Fr2Se3 (Cmc21)

The starting structure is a guess, made by putting other elements into another crystal's structure, with its cell estimated from like compounds, by learned potentials and a fit to DFT's volumes.

Structure relaxed by HSE06 in our DFT code. Relaxed separately: r2SCAN (our DFT code), the machine-learned potential PET-MAD-S 1.6 and r2SCAN+D3(BJ) (our DFT code).

Computing times, on virtual CPUs of a shared AMD EPYC server
Method | k-points | One run
HSE06 (our DFT code) | 4×4×3 | 1.8 min on 6 CPUs
HSE06 (VASP) | 2×2×2 | not given
r2SCAN (our DFT code) | 4×4×3 | 2.1 min on 1 CPU
r2SCAN+D3(BJ) (our DFT code) | 4×4×3 | 61 s on 1 CPU
TASK (VASP) | 4×4×3 | not given
HISS (our DFT code) | 2×2×2 | 53 s on 2 CPUs
PET-MAD-S 1.6 | n/a | under 1 s on 1 CPU
One run is the wall time to compute the 10-atom cell from scratch, at fixed geometry with those k-points, plus any analysis of its bands, orbitals and charges, which differs between methods. Semilocal runs correct the energies, forces and stresses of HSE06 (VASP) for a coarse k-mesh, and a single run's time leaves them out.

The crystal is orthorhombic (Cmc21). Its primitive cell in extended XYZ format, in Å:
10
Lattice="4.1251 -5.9176 0 4.1251 5.9176 0 0 0 8.6553" pbc="T T T"
Se 4.125 -2.455 1.637
Se 4.125 2.455 5.965
Se 6.006 -1.938 2.972
Se 2.244 1.938 7.299
Se 2.244 -1.938 2.972
Se 6.006 1.938 7.299
Fr 4.125 -4.986 4.342
Fr 4.125 4.986 0.014
Fr 4.125 -1.18 6.249
Fr 4.125 1.18 1.922

Property | HSE06 | r2SCAN | PET-MAD-S 1.6 | r2SCAN+D3(BJ)
Band gap (eV) | 1.74 | 1.05 | n/a | 1.04
Formation energy (eV/atom) | −0.862 | −0.942 | −0.927 | −0.949
Volume per atom (Å³) | 42.26 | 41.18 | 41.09 | 39.49
Bulk modulus (GPa) | n/a | n/a | 9 | n/a
Harmonic-mean electron mass (m_e) | n/a | 0.533 | n/a | 0.502
Harmonic-mean hole mass (m_e) | n/a | 2.62 | n/a | 2.31

In HSE06 the gap is indirect; the conduction edge is mainly Se p and Se s. TASK in the program VASP disagrees on the harmonic-mean hole mass, giving 4.06 m_e.

At 0 K, PBEsol in our DFT code finds no imaginary vibration at the zone centre.